Relaxed surfaces of FeNi4O5 (I4/m)

Miller indices refer to the conventional cell with roughly a = 6.7 Å, c = 4.2 Å. A slab's termination, or an adsorbate's site, needn't be the most stable one. Unless it was free, the lattice is the bulk crystal's, which may come from another functional.

A (310) slab with OH added as an adsorbate (Fe8HNi32O41, net moment 1 μB), relaxed in r2SCAN+U with the first 20 atoms held:
82
Lattice="8.3451 0 0 -2.0805 10.5906 0 0 0 20.6046" pbc="T T F"
Fe 2.082 4.225 5.841
Fe 6.254 4.226 5.84
O 2.087 10.576 5.844
O 6.261 10.577 5.845
O 2.08 2.04 5.925
O 6.252 2.039 5.926
Ni -0.008 2.065 5.941
Ni 4.165 2.064 5.941
O -0.003 4.224 5.86
O 4.17 4.224 5.86
Ni -0.003 6.389 5.908
O 2.086 6.414 5.885
Ni 4.169 6.389 5.908
O 6.257 6.412 5.886
O -0.004 8.479 5.928
Ni 2.083 8.479 5.936
O 4.171 8.48 5.926
Ni 6.255 8.478 5.936
Ni -0.002 10.568 5.916
Ni 4.171 10.568 5.916
O 2.083 0 7.998
Fe 4.169 -0.001 8.002
Fe 8.344 0 8.002
Ni 2.084 2.139 7.994
Ni 6.258 2.136 7.996
O 0 2.172 7.989
O 4.173 2.177 7.995
Ni -0.004 4.229 7.982
O 2.083 4.249 8.013
Ni 4.169 4.233 7.973
O 6.256 4.249 8.011
O 0.004 6.345 7.979
Ni 2.086 6.346 7.958
O 4.175 6.341 7.987
Ni 6.263 6.346 7.956
O 2.087 8.421 7.997
O 6.259 8.421 7.994
Ni 0.002 8.469 7.992
Ni 4.172 8.467 7.983
O 4.174 10.581 8.006
Ni 2.077 0.015 10.144
Ni -0.006 2.111 10.122
O 2.089 2.12 10.067
Ni 4.17 2.12 10.117
O 6.246 2.118 10.064
O -0.007 4.182 10.087
Ni 2.072 4.217 10.102
Ni 6.257 4.22 10.102
O 4.165 4.266 10.075
Fe -0.005 6.359 10.09
O 2.162 6.352 10.068
Fe 4.17 6.4 10.118
O 6.178 6.358 10.064
O 4.172 8.428 10.053
O 0.007 8.529 10.058
Ni 2.09 8.493 10.116
Ni 6.262 8.498 10.099
Ni 4.169 10.584 10.144
O 4.165 0.018 10.155
O 8.331 0.019 10.158
Ni -0.003 4.272 12.149
O -0.006 6.349 12.137
O 4.164 6.287 12.078
Ni 0 8.482 12.148
O 6.313 8.458 12.109
O -0.001 2.138 12.227
O 4.16 2.145 12.213
Ni 4.171 4.249 12.155
O 2.078 4.319 12.162
O 6.259 4.318 12.163
Ni 2.089 6.386 12.173
Ni 6.249 6.396 12.182
O 2.042 8.455 12.151
O 0.001 10.548 12.199
Ni 2.095 10.543 12.193
Ni 6.243 10.529 12.206
O 4.163 10.577 12.154
Fe 2.076 2.119 12.266
Fe 6.264 2.122 12.264
Ni 4.185 8.5 12.455
O 4.398 8.334 14.314
H 3.569 8.425 14.788

A (310) slab with OH added as an adsorbate (Fe8HNi32O41, net moment 1 μB), relaxed in r2SCAN+U with the first 20 atoms held:
82
Lattice="8.3451 0 0 -2.0805 10.5906 0 0 0 20.6046" pbc="T T F"
Fe 2.082 4.225 5.841
Fe 6.254 4.226 5.84
O 2.087 10.576 5.844
O 6.261 10.577 5.845
O 2.08 2.04 5.925
O 6.252 2.039 5.926
Ni -0.008 2.065 5.941
Ni 4.165 2.064 5.941
O -0.003 4.224 5.86
O 4.17 4.224 5.86
Ni -0.003 6.389 5.908
O 2.086 6.414 5.885
Ni 4.169 6.389 5.908
O 6.257 6.412 5.886
O -0.004 8.479 5.928
Ni 2.083 8.479 5.936
O 4.171 8.48 5.926
Ni 6.255 8.478 5.936
Ni -0.002 10.568 5.916
Ni 4.171 10.568 5.916
O 4.176 6.339 7.938
O 6.256 0.002 7.998
Fe 8.337 0 8.004
Ni 2.086 2.136 7.995
Ni 6.255 2.137 7.996
O 0.002 2.179 7.999
O 4.17 2.172 7.992
Ni -0.005 4.232 7.973
O 2.079 4.248 8.017
Ni 4.168 4.236 7.983
O 6.258 4.249 8.015
O 0.005 6.345 8.007
Ni 2.103 6.347 7.955
Ni 6.248 6.344 7.954
O 2.081 8.418 8.001
O 6.268 8.418 7.998
Ni 0.005 8.469 7.981
Ni 4.172 8.46 7.994
O 0.001 10.58 8.01
Fe 2.096 10.588 8.004
Ni 2.076 0.005 10.147
Ni -0.008 2.113 10.123
O 2.069 2.114 10.069
Ni 4.168 2.111 10.123
O 6.262 2.126 10.065
Ni 2.089 4.211 10.107
O 4.158 4.183 10.091
Ni 6.233 4.216 10.11
O -0.01 4.288 10.085
O 6.297 6.348 10.076
Fe -0.007 6.362 10.109
O 2.042 6.352 10.077
Fe 4.172 6.379 10.114
O 0.011 8.415 10.062
Ni 2.127 8.492 10.124
O 4.178 8.516 10.051
Ni 6.236 8.496 10.102
Ni 4.171 10.585 10.148
O 0.006 0.021 10.162
O 4.145 0.006 10.158
O -0.007 6.348 12.102
O 6.321 8.449 12.104
O -0.001 2.149 12.214
O 4.155 2.13 12.224
Ni -0.007 4.254 12.166
O 2.06 4.311 12.164
Ni 4.168 4.265 12.166
O 6.268 4.317 12.169
O 4.156 6.284 12.191
Ni 2.122 6.381 12.189
Ni 6.207 6.392 12.208
Ni 0.002 8.485 12.165
O 2.044 8.454 12.163
O -0.005 10.535 12.193
Ni 2.103 10.541 12.199
Ni 6.229 10.515 12.215
O 4.165 10.589 12.16
Fe 2.082 2.112 12.269
Fe 6.252 2.118 12.272
Ni 4.187 8.481 12.479
O 4.519 8.461 14.335
H 3.719 8.505 14.868

A (310) slab with OH added as an adsorbate (Fe8HNi32O41, net moment 1 μB), relaxed in r2SCAN+U with the first 20 atoms held:
82
Lattice="8.3451 0 0 -2.0805 10.5906 0 0 0 20.6046" pbc="T T F"
Fe 2.082 4.225 5.841
Fe 6.254 4.226 5.84
O 2.087 10.576 5.844
O 6.261 10.577 5.845
O 2.08 2.04 5.925
O 6.252 2.039 5.926
Ni -0.008 2.065 5.941
Ni 4.165 2.064 5.941
O -0.003 4.224 5.86
O 4.17 4.224 5.86
Ni -0.003 6.389 5.908
O 2.086 6.414 5.885
Ni 4.169 6.389 5.908
O 6.257 6.412 5.886
O -0.004 8.479 5.928
Ni 2.083 8.479 5.936
O 4.171 8.48 5.926
Ni 6.255 8.478 5.936
Ni -0.002 10.568 5.916
Ni 4.171 10.568 5.916
O 2.083 0 7.999
Fe 8.344 0 8.003
Ni 2.084 2.138 7.995
Ni 6.258 2.136 7.996
O 0 2.172 7.99
O 4.173 2.177 7.995
Ni -0.004 4.229 7.982
O 2.083 4.249 8.013
Ni 4.169 4.233 7.974
O 6.257 4.249 8.012
O 0.004 6.345 7.98
Ni 2.087 6.347 7.958
O 4.175 6.34 7.987
Ni 6.262 6.346 7.957
O 2.087 8.42 7.998
O 6.26 8.42 7.994
Ni 0.002 8.468 7.992
Ni 4.172 8.466 7.982
Fe 2.089 10.589 8.003
O 4.174 10.581 8.007
Ni 2.077 0.014 10.145
Ni -0.006 2.11 10.123
O 2.089 2.12 10.068
Ni 4.17 2.12 10.117
O 6.246 2.117 10.064
O -0.007 4.183 10.087
Ni 2.073 4.217 10.102
Ni 6.257 4.22 10.103
O 4.165 4.265 10.076
Fe -0.005 6.359 10.091
O 2.16 6.353 10.069
Fe 4.172 6.4 10.12
O 6.181 6.357 10.065
O 4.172 8.428 10.051
O 0.008 8.527 10.059
Ni 2.091 8.493 10.118
Ni 6.261 8.497 10.099
Ni 4.169 10.582 10.147
O 4.165 0.017 10.157
O 8.331 0.018 10.16
Ni -0.004 4.271 12.149
O -0.005 6.349 12.137
O 4.163 6.286 12.079
O 6.314 8.458 12.106
O -0.002 2.137 12.227
O 4.161 2.145 12.213
Ni 4.172 4.249 12.156
O 2.077 4.317 12.162
O 6.258 4.32 12.164
Ni 2.088 6.384 12.173
Ni 6.248 6.398 12.188
Ni 0.001 8.482 12.15
O 2.047 8.455 12.157
O 0.002 10.548 12.2
Ni 2.095 10.543 12.194
Ni 6.243 10.526 12.209
O 4.163 10.577 12.161
Fe 2.076 2.118 12.266
Fe 6.264 2.121 12.265
Ni 4.185 8.503 12.478
O 4.466 8.31 14.327
H 3.672 8.395 14.861

A (310) slab with OH added as an adsorbate (Fe8HNi32O41, net moment 1 μB), relaxed in r2SCAN+U with the first 20 atoms held:
82
Lattice="8.3451 0 0 -2.0805 10.5906 0 0 0 20.6046" pbc="T T F"
Fe 2.082 4.225 5.841
Fe 6.254 4.226 5.84
O 2.087 10.576 5.844
O 6.261 10.577 5.845
O 2.08 2.04 5.925
O 6.252 2.039 5.926
Ni -0.008 2.065 5.941
Ni 4.165 2.064 5.941
O -0.003 4.224 5.86
O 4.17 4.224 5.86
Ni -0.003 6.389 5.908
O 2.086 6.414 5.885
Ni 4.169 6.389 5.908
O 6.257 6.412 5.886
O -0.004 8.479 5.928
Ni 2.083 8.479 5.936
O 4.171 8.48 5.926
Ni 6.255 8.478 5.936
Ni -0.002 10.568 5.916
Ni 4.171 10.568 5.916
O 6.255 0.003 7.995
Fe 8.339 0.001 8.004
Ni 2.085 2.137 7.995
Ni 6.257 2.139 7.995
O 0.002 2.181 7.997
O 4.171 2.17 7.988
Ni -0.004 4.233 7.972
O 2.08 4.25 8.013
Ni 4.168 4.229 7.982
O 6.259 4.25 8.012
O 0.002 6.346 7.994
Ni 2.092 6.349 7.958
O 4.175 6.341 7.978
Ni 6.257 6.346 7.958
O 2.081 8.42 7.997
O 6.264 8.42 7.994
Ni 0.002 8.469 7.982
Ni 4.171 8.469 7.996
O 0 10.581 8.009
Fe 2.094 10.588 8.002
Ni 2.074 0.008 10.145
Ni 6.249 0.001 10.145
Ni -0.007 2.119 10.122
O 2.071 2.116 10.067
Ni 4.168 2.109 10.118
O 6.261 2.126 10.064
Ni 2.09 4.22 10.101
O 4.163 4.173 10.078
Ni 6.238 4.219 10.105
O -0.007 4.279 10.087
O 6.341 6.348 10.071
Fe -0.006 6.365 10.114
O 1.999 6.361 10.065
Fe 4.171 6.383 10.094
O 0.006 8.431 10.061
Ni 2.118 8.498 10.118
O 4.17 8.527 10.054
Ni 6.232 8.494 10.1
O 0.002 0.026 10.16
O 4.144 0.012 10.157
Ni 4.169 4.258 12.144
O 4.159 6.282 12.098
O -0.006 6.35 12.114
O 6.32 8.456 12.102
O 6.246 0.003 12.162
O 4.157 2.132 12.224
O -0.001 2.153 12.216
Ni -0.005 4.262 12.165
O 2.067 4.317 12.16
O 6.266 4.32 12.167
Ni 2.118 6.387 12.167
Ni 6.214 6.399 12.192
Ni 0 8.489 12.163
O 2.042 8.457 12.158
O -0.005 10.54 12.192
Ni 2.101 10.544 12.197
Ni 6.234 10.525 12.209
Fe 2.083 2.118 12.264
Fe 6.253 2.125 12.268
Ni 4.186 8.496 12.445
O 4.488 8.379 14.303
H 3.689 8.407 14.835

A (310) slab with O added as an adsorbate (Fe8Ni32O41), relaxed in r2SCAN+U with the first 20 atoms held:
81
Lattice="8.3451 0 0 -2.0805 10.5906 0 0 0 20.6046" pbc="T T F"
Fe 2.082 4.225 5.841
Fe 6.254 4.226 5.84
O 2.087 10.576 5.844
O 6.261 10.577 5.845
O 2.08 2.04 5.925
O 6.252 2.039 5.926
Ni -0.008 2.065 5.941
Ni 4.165 2.064 5.941
O -0.003 4.224 5.86
O 4.17 4.224 5.86
Ni -0.003 6.389 5.908
O 2.086 6.414 5.885
Ni 4.169 6.389 5.908
O 6.257 6.412 5.886
O -0.004 8.479 5.928
Ni 2.083 8.479 5.936
O 4.171 8.48 5.926
Ni 6.255 8.478 5.936
Ni -0.002 10.568 5.916
Ni 4.171 10.568 5.916
O 0.004 6.342 7.938
Fe 0.001 0 8.004
O 2.084 0 8.002
Fe 4.168 0 8.004
Ni 2.084 2.139 7.996
Ni 6.259 2.136 7.998
O 0 2.174 7.994
O 4.174 2.179 7.999
Ni -0.004 4.235 7.982
O 2.085 4.249 8.018
Ni 4.169 4.235 7.976
O 6.255 4.249 8.016
Ni 2.078 6.346 7.955
O 4.177 6.342 8.003
Ni 6.272 6.346 7.953
O 2.089 8.42 7.998
O 6.259 8.419 7.997
Ni 0.001 8.461 7.992
Ni 4.173 8.467 7.984
O 4.174 10.581 8.01
Ni 2.079 0.014 10.149
Ni -0.005 2.116 10.126
O 2.091 2.124 10.071
Ni 4.17 2.12 10.122
O 6.246 2.118 10.068
O -0.008 4.191 10.098
Ni 2.069 4.218 10.111
Ni 6.261 4.218 10.109
O 4.165 4.285 10.082
Fe -0.002 6.361 10.102
O 2.114 6.355 10.078
Fe 4.169 6.401 10.124
O 6.228 6.356 10.076
O 4.177 8.416 10.054
O 0.004 8.523 10.064
Ni 2.086 8.499 10.111
Ni 6.266 8.501 10.106
O 4.169 0.022 10.159
O 8.329 0.018 10.16
Ni 4.17 10.584 10.153
O 4.167 6.304 12.08
O 2.035 8.461 12.123
O 6.311 8.461 12.117
O -0.002 2.138 12.227
O 4.165 2.151 12.215
Ni -0.001 4.286 12.169
O 2.085 4.323 12.169
Ni 4.172 4.257 12.164
O 6.255 4.324 12.167
O -0.005 6.352 12.226
Ni 2.073 6.398 12.209
Ni 6.273 6.4 12.201
Ni 0.002 8.478 12.167
Ni 2.096 10.534 12.203
Ni 6.249 10.532 12.206
O 0.002 10.556 12.197
O 4.169 10.566 12.175
Fe 2.078 2.123 12.274
Fe 6.265 2.125 12.272
Ni 4.174 8.487 12.471
O 4.174 8.205 14.305

A (310) slab with O added as an adsorbate (Fe8Ni32O41), relaxed in r2SCAN+U with the first 20 atoms held:
81
Lattice="8.3451 0 0 -2.0805 10.5906 0 0 0 20.6046" pbc="T T F"
Fe 2.082 4.225 5.841
Fe 6.254 4.226 5.84
O 2.087 10.576 5.844
O 6.261 10.577 5.845
O 2.08 2.04 5.925
O 6.252 2.039 5.926
Ni -0.008 2.065 5.941
Ni 4.165 2.064 5.941
O -0.003 4.224 5.86
O 4.17 4.224 5.86
Ni -0.003 6.389 5.908
O 2.086 6.414 5.885
Ni 4.169 6.389 5.908
O 6.257 6.412 5.886
O -0.004 8.479 5.928
Ni 2.083 8.479 5.936
O 4.171 8.48 5.926
Ni 6.255 8.478 5.936
Ni -0.002 10.568 5.916
Ni 4.171 10.568 5.916
O 4.177 6.338 7.94
O 6.257 0.003 7.998
Fe 8.338 0 8.004
Ni 2.087 2.137 7.995
Ni 6.255 2.137 7.997
O 0.002 2.181 7.998
O 4.171 2.174 7.992
Ni -0.005 4.233 7.972
O 2.078 4.249 8.018
Ni 4.169 4.237 7.983
O 6.26 4.251 8.019
O 0.004 6.346 8.006
Ni 2.103 6.349 7.955
Ni 6.247 6.348 7.956
O 2.078 8.418 8
O 6.269 8.419 7.999
Ni 0.002 8.47 7.983
Ni 4.172 8.463 7.994
O 0 10.581 8.009
Fe 2.096 10.589 8.002
O 4.177 8.516 10.041
Ni 2.079 0.007 10.144
Ni -0.006 2.122 10.121
O 2.072 2.114 10.069
Ni 4.17 2.112 10.124
O 6.263 2.125 10.069
Ni 2.092 4.214 10.107
O 4.162 4.187 10.093
Ni 6.233 4.215 10.112
O -0.01 4.282 10.092
Fe -0.009 6.365 10.107
O 2.039 6.353 10.078
Fe 4.169 6.381 10.112
O 6.295 6.352 10.082
O 0.002 8.423 10.069
Ni 2.124 8.498 10.119
Ni 6.225 8.5 10.115
O 0.004 0.023 10.158
O 4.151 0.009 10.154
Ni 4.17 10.586 10.151
O -0.013 6.353 12.107
O 2.041 8.445 12.144
O 6.306 8.466 12.135
O 0.001 2.149 12.216
O 4.158 2.132 12.223
Ni -0.007 4.266 12.169
O 2.061 4.312 12.166
Ni 4.168 4.265 12.167
O 6.268 4.317 12.171
O 4.154 6.291 12.183
Ni 2.118 6.385 12.19
Ni 6.202 6.395 12.209
Ni 0 8.486 12.169
O -0.004 10.539 12.189
Ni 2.103 10.534 12.21
Ni 6.244 10.544 12.198
O 4.179 10.579 12.172
Fe 2.086 2.12 12.271
Fe 6.253 2.118 12.276
Ni 4.174 8.482 12.505
O 4.213 8.394 14.33

A (310) slab with O added as an adsorbate (Fe8Ni32O41), relaxed in r2SCAN+U with the first 20 atoms held:
81
Lattice="8.3451 0 0 -2.0805 10.5906 0 0 0 20.6046" pbc="T T F"
Fe 2.082 4.225 5.841
Fe 6.254 4.226 5.84
O 2.087 10.576 5.844
O 6.261 10.577 5.845
O 2.08 2.04 5.925
O 6.252 2.039 5.926
Ni -0.008 2.065 5.941
Ni 4.165 2.064 5.941
O -0.003 4.224 5.86
O 4.17 4.224 5.86
Ni -0.003 6.389 5.908
O 2.086 6.414 5.885
Ni 4.169 6.389 5.908
O 6.257 6.412 5.886
O -0.004 8.479 5.928
Ni 2.083 8.479 5.936
O 4.171 8.48 5.926
Ni 6.255 8.478 5.936
Ni -0.002 10.568 5.916
Ni 4.171 10.568 5.916
O 4.176 6.338 7.937
O 6.256 0.003 8
Ni 2.087 2.136 7.997
Ni 6.256 2.136 7.998
O 0.002 2.18 7.999
O 4.171 2.172 7.993
Ni -0.004 4.232 7.973
O 2.08 4.248 8.018
Ni 4.169 4.236 7.984
O 6.259 4.249 8.018
O 0.004 6.344 8.007
Ni 2.102 6.347 7.953
Ni 6.247 6.346 7.955
O 2.08 8.418 7.998
O 6.267 8.418 7.998
Ni 0.001 8.469 7.982
Ni 4.173 8.459 7.996
O 0.002 10.58 8.01
Fe 2.097 10.589 8.005
Fe 6.257 10.589 8.005
Ni 2.08 0.007 10.147
Ni -0.006 2.114 10.124
O 2.072 2.116 10.07
Ni 4.17 2.11 10.128
O 6.265 2.124 10.07
Ni 2.092 4.214 10.11
O 4.162 4.182 10.098
Ni 6.235 4.213 10.112
O -0.009 4.288 10.089
O 6.295 6.35 10.08
Fe -0.004 6.364 10.11
O 2.045 6.352 10.077
Fe 4.169 6.377 10.113
O 0.004 8.416 10.061
Ni 2.123 8.496 10.114
O 4.179 8.517 10.05
Ni 6.229 8.495 10.112
O 0.005 0.02 10.161
O 4.15 0.012 10.163
Ni 4.17 10.584 10.156
O -0.007 6.343 12.102
O 2.028 8.451 12.129
O 6.32 8.452 12.126
O 0.001 2.149 12.215
O 4.161 2.133 12.23
Ni -0.003 4.256 12.169
O 2.068 4.318 12.168
Ni 4.17 4.276 12.17
O 6.267 4.319 12.171
O 4.165 6.309 12.206
Ni 2.12 6.392 12.196
Ni 6.218 6.392 12.203
Ni 0.002 8.486 12.167
O -0.003 10.54 12.189
Ni 2.106 10.528 12.213
Ni 6.242 10.526 12.207
O 4.175 10.578 12.177
Fe 2.092 2.117 12.272
Fe 6.251 2.118 12.275
Ni 4.17 8.468 12.49
O 4.169 8.476 14.321

A (310) slab with O added as an adsorbate (Fe8Ni32O41, net moment 2 μB), relaxed in r2SCAN+U with the first 20 atoms held:
81
Lattice="8.3451 0 0 -2.0805 10.5906 0 0 0 20.6046" pbc="T T F"
Fe 2.082 4.225 5.841
Fe 6.254 4.226 5.84
O 2.087 10.576 5.844
O 6.261 10.577 5.845
O 2.08 2.04 5.925
O 6.252 2.039 5.926
Ni -0.008 2.065 5.941
Ni 4.165 2.064 5.941
O -0.003 4.224 5.86
O 4.17 4.224 5.86
Ni -0.003 6.389 5.908
O 2.086 6.414 5.885
Ni 4.169 6.389 5.908
O 6.257 6.412 5.886
O -0.004 8.479 5.928
Ni 2.083 8.479 5.936
O 4.171 8.48 5.926
Ni 6.255 8.478 5.936
Ni -0.002 10.568 5.916
Ni 4.171 10.568 5.916
O 0.005 6.342 7.939
Fe 0.002 0 8.003
O 2.084 0 8.003
Fe 4.168 -0.001 8.004
Ni 2.084 2.139 7.995
Ni 6.259 2.137 7.997
O 0 2.173 7.993
O 4.174 2.178 7.998
Ni -0.004 4.236 7.98
O 2.083 4.25 8.017
Ni 4.169 4.236 7.976
O 6.256 4.249 8.017
Ni 2.081 6.347 7.956
O 4.177 6.34 8.001
Ni 6.27 6.347 7.955
O 2.086 8.42 8
O 6.262 8.419 8
Ni 0.001 8.461 7.995
Ni 4.174 8.466 7.981
O 4.174 10.58 8.009
O 4.178 8.415 10.043
Ni 2.081 0.015 10.15
Ni -0.005 2.117 10.123
O 2.091 2.122 10.07
Ni 4.171 2.121 10.121
O 6.246 2.12 10.067
O -0.009 4.191 10.098
Ni 2.069 4.217 10.108
Ni 6.258 4.219 10.108
O 4.163 4.282 10.077
Fe -0.006 6.363 10.103
O 2.109 6.358 10.078
Fe 4.169 6.404 10.126
O 6.23 6.358 10.082
O 0.004 8.524 10.076
Ni 2.091 8.499 10.119
Ni 6.261 8.502 10.113
Ni 4.17 10.585 10.148
O 4.169 0.016 10.162
O 8.331 0.016 10.159
O 4.16 6.291 12.075
O 2.049 8.455 12.144
O 6.294 8.468 12.137
O 0 2.141 12.226
O 4.163 2.143 12.213
Ni -0.004 4.289 12.167
O 2.079 4.32 12.166
Ni 4.17 4.251 12.161
O 6.254 4.32 12.167
O -0.011 6.359 12.23
Ni 2.073 6.388 12.198
Ni 6.258 6.397 12.206
Ni 0.001 8.477 12.174
Ni 2.099 10.539 12.208
Ni 6.253 10.548 12.202
O 0.004 10.551 12.202
O 4.171 10.577 12.161
Fe 2.078 2.124 12.274
Fe 6.266 2.123 12.272
Ni 4.178 8.515 12.506
O 4.173 8.323 14.32

A (310) slab with O added as an adsorbate (Fe8Ni32O41, net moment 2 μB), relaxed in r2SCAN+U with the first 20 atoms held:
81
Lattice="8.3451 0 0 -2.0805 10.5906 0 0 0 20.6046" pbc="T T F"
Fe 2.082 4.225 5.841
Fe 6.254 4.226 5.84
O 2.087 10.576 5.844
O 6.261 10.577 5.845
O 2.08 2.04 5.925
O 6.252 2.039 5.926
Ni -0.008 2.065 5.941
Ni 4.165 2.064 5.941
O -0.003 4.224 5.86
O 4.17 4.224 5.86
Ni -0.003 6.389 5.908
O 2.086 6.414 5.885
Ni 4.169 6.389 5.908
O 6.257 6.412 5.886
O -0.004 8.479 5.928
Ni 2.083 8.479 5.936
O 4.171 8.48 5.926
Ni 6.255 8.478 5.936
Ni -0.002 10.568 5.916
Ni 4.171 10.568 5.916
O 2.083 -0.001 7.999
Fe 8.344 -0.001 8.003
Ni 2.085 2.138 7.995
Ni 6.259 2.136 7.996
O 0.001 2.173 7.99
O 4.173 2.177 7.995
Ni -0.004 4.23 7.982
O 2.083 4.248 8.013
Ni 4.169 4.233 7.974
O 6.257 4.249 8.012
O 0.004 6.345 7.98
Ni 2.087 6.346 7.959
O 4.176 6.339 7.987
Ni 6.263 6.346 7.957
O 2.085 8.42 7.998
O 6.261 8.42 7.996
Ni 0.001 8.468 7.993
Ni 4.172 8.466 7.982
Fe 2.089 10.589 8.003
O 4.174 10.582 8.007
O 4.175 8.428 10.045
Ni 2.079 0.013 10.145
Ni -0.005 2.113 10.121
O 2.089 2.119 10.068
Ni 4.171 2.119 10.117
O 6.248 2.117 10.064
O -0.006 4.185 10.088
Ni 2.074 4.217 10.102
Ni 6.258 4.22 10.102
O 4.166 4.264 10.075
Fe -0.004 6.359 10.092
O 2.159 6.353 10.07
Fe 4.17 6.401 10.121
O 6.182 6.36 10.067
O 0.002 8.526 10.066
Ni 2.092 8.493 10.115
Ni 6.257 8.498 10.107
Ni 4.169 10.581 10.146
O 4.165 0.017 10.159
O 8.332 0.016 10.158
O 4.165 6.282 12.079
O -0.007 6.355 12.139
O 2.05 8.456 12.144
O 6.298 8.462 12.131
O 0 2.136 12.225
O 4.162 2.144 12.213
Ni 4.171 4.248 12.156
Ni -0.002 4.272 12.151
O 2.076 4.319 12.162
O 6.261 4.317 12.162
Ni 2.091 6.386 12.18
Ni 6.248 6.392 12.182
Ni 0.001 8.482 12.155
O 0.001 10.545 12.2
Ni 2.097 10.541 12.201
Ni 6.248 10.542 12.201
O 4.168 10.578 12.159
Fe 2.079 2.12 12.268
Fe 6.263 2.122 12.267
Ni 4.177 8.516 12.499
O 4.228 8.337 14.313

A (310) slab with O2H added as an adsorbate (Fe8HNi32O42, net moment 1 μB), relaxed in r2SCAN+U with the first 20 atoms held:
83
Lattice="8.3451 0 0 -2.0805 10.5906 0 0 0 20.6046" pbc="T T F"
Fe 2.082 4.225 5.841
Fe 6.254 4.226 5.84
O 2.087 10.576 5.844
O 6.261 10.577 5.845
O 2.08 2.04 5.925
O 6.252 2.039 5.926
Ni -0.008 2.065 5.941
Ni 4.165 2.064 5.941
O -0.003 4.224 5.86
O 4.17 4.224 5.86
Ni -0.003 6.389 5.908
O 2.086 6.414 5.885
Ni 4.169 6.389 5.908
O 6.257 6.412 5.886
O -0.004 8.479 5.928
Ni 2.083 8.479 5.936
O 4.171 8.48 5.926
Ni 6.255 8.478 5.936
Ni -0.002 10.568 5.916
Ni 4.171 10.568 5.916
O 4.177 6.339 7.939
Fe 4.173 -0.001 8.004
O 6.256 0.002 7.996
Fe 8.339 0.001 8.014
Ni 2.085 2.136 7.998
Ni 6.255 2.136 7.995
O 0.002 2.179 8.003
O 4.169 2.174 7.994
Ni -0.004 4.228 7.973
O 2.08 4.248 8.018
Ni 4.168 4.237 7.983
O 6.26 4.248 8.014
O 0.006 6.345 8.006
Ni 2.105 6.348 7.952
Ni 6.247 6.344 7.951
O 2.081 8.419 7.999
O 6.269 8.42 7.992
Ni 0.006 8.472 7.981
Ni 4.171 8.461 7.991
O -0.002 10.581 8.011
O 4.175 8.516 10.046
Ni -0.01 2.103 10.139
O 2.068 2.118 10.075
Ni 4.164 2.114 10.126
O 6.259 2.129 10.064
Ni 2.092 4.213 10.107
O 4.162 4.194 10.096
Ni 6.236 4.212 10.105
O -0.008 4.288 10.088
O 6.298 6.34 10.067
Fe -0.001 6.358 10.098
O 2.053 6.355 10.07
Fe 4.175 6.382 10.12
O 0.02 8.412 10.061
Ni 2.126 8.498 10.123
Ni 6.238 8.501 10.086
Ni 4.171 10.588 10.137
O 0.005 0.024 10.191
Ni 2.066 0.006 10.158
O 4.137 0.01 10.15
O 6.199 0.006 12.127
O 0.008 6.346 12.095
O 6.324 8.401 12.062
O -0.009 2.171 12.236
O 4.146 2.154 12.225
Ni 0 4.256 12.167
O 2.071 4.322 12.166
Ni 4.163 4.278 12.171
O 6.263 4.32 12.171
O 4.168 6.334 12.23
Ni 2.121 6.386 12.182
Ni 6.224 6.379 12.181
O 2.07 8.447 12.173
Ni 0.007 8.483 12.161
O 0.009 10.523 12.201
Ni 2.089 10.54 12.194
Fe 2.07 2.099 12.269
Fe 6.248 2.127 12.253
Ni 6.194 10.463 12.323
Ni 4.224 8.517 12.445
O 4.698 8.84 14.305
O 5.78 9.86 14.284
H 5.369 10.537 14.835

A (310) slab with O2H added as an adsorbate (Fe8HNi32O42, net moment 1 μB), relaxed in r2SCAN+U with the first 20 atoms held:
83
Lattice="8.3451 0 0 -2.0805 10.5906 0 0 0 20.6046" pbc="T T F"
Fe 2.082 4.225 5.841
Fe 6.254 4.226 5.84
O 2.087 10.576 5.844
O 6.261 10.577 5.845
O 2.08 2.04 5.925
O 6.252 2.039 5.926
Ni -0.008 2.065 5.941
Ni 4.165 2.064 5.941
O -0.003 4.224 5.86
O 4.17 4.224 5.86
Ni -0.003 6.389 5.908
O 2.086 6.414 5.885
Ni 4.169 6.389 5.908
O 6.257 6.412 5.886
O -0.004 8.479 5.928
Ni 2.083 8.479 5.936
O 4.171 8.48 5.926
Ni 6.255 8.478 5.936
Ni -0.002 10.568 5.916
Ni 4.171 10.568 5.916
O 0.006 6.341 7.937
Fe 0.003 0.002 8.012
O 2.081 -0.001 8.004
Ni 2.081 2.137 7.998
Ni 6.259 2.137 7.995
O -0.001 2.173 7.996
O 4.171 2.18 7.998
Ni -0.004 4.232 7.982
Ni 4.168 4.236 7.976
O 6.254 4.248 8.014
O 2.085 4.25 8.019
Ni 2.08 6.346 7.957
O 4.177 6.341 8.007
Ni 6.271 6.344 7.951
O 2.088 8.418 8.002
O 6.263 8.419 7.993
Ni 0.006 8.461 7.993
Ni 4.173 8.466 7.979
Fe 2.083 10.589 8.003
O 4.175 10.58 8.004
O 4.175 8.413 10.045
O 4.158 0.016 10.147
Ni -0.008 2.105 10.139
O 2.087 2.125 10.074
Ni 4.164 2.121 10.119
O 6.241 2.124 10.061
O -0.009 4.189 10.098
Ni 2.069 4.215 10.11
Ni 6.258 4.215 10.104
O 4.162 4.29 10.086
O 6.23 6.346 10.067
Fe -0.003 6.358 10.097
O 2.117 6.358 10.083
Fe 4.173 6.403 10.132
O 0.022 8.515 10.074
Ni 2.096 8.499 10.129
Ni 6.271 8.505 10.087
Ni 4.172 10.586 10.131
Ni 2.067 0.009 10.16
O 8.333 0.02 10.188
O 6.196 0 12.116
O 4.166 6.328 12.109
O 6.312 8.41 12.065
Fe 6.263 2.125 12.249
O -0.013 2.161 12.249
O 4.153 2.156 12.213
Ni 0 4.279 12.168
O 2.086 4.32 12.17
Ni 4.167 4.254 12.164
O 6.249 4.32 12.169
O 0.005 6.35 12.226
Ni 2.072 6.385 12.192
Ni 6.281 6.384 12.18
O 2.082 8.45 12.177
Ni 0.008 8.474 12.168
O 0.011 10.537 12.21
Ni 2.079 10.549 12.19
Fe 2.057 2.103 12.273
Ni 6.207 10.475 12.321
Ni 4.227 8.548 12.453
O 4.691 8.853 14.312
O 5.762 9.884 14.294
H 5.313 10.583 14.786
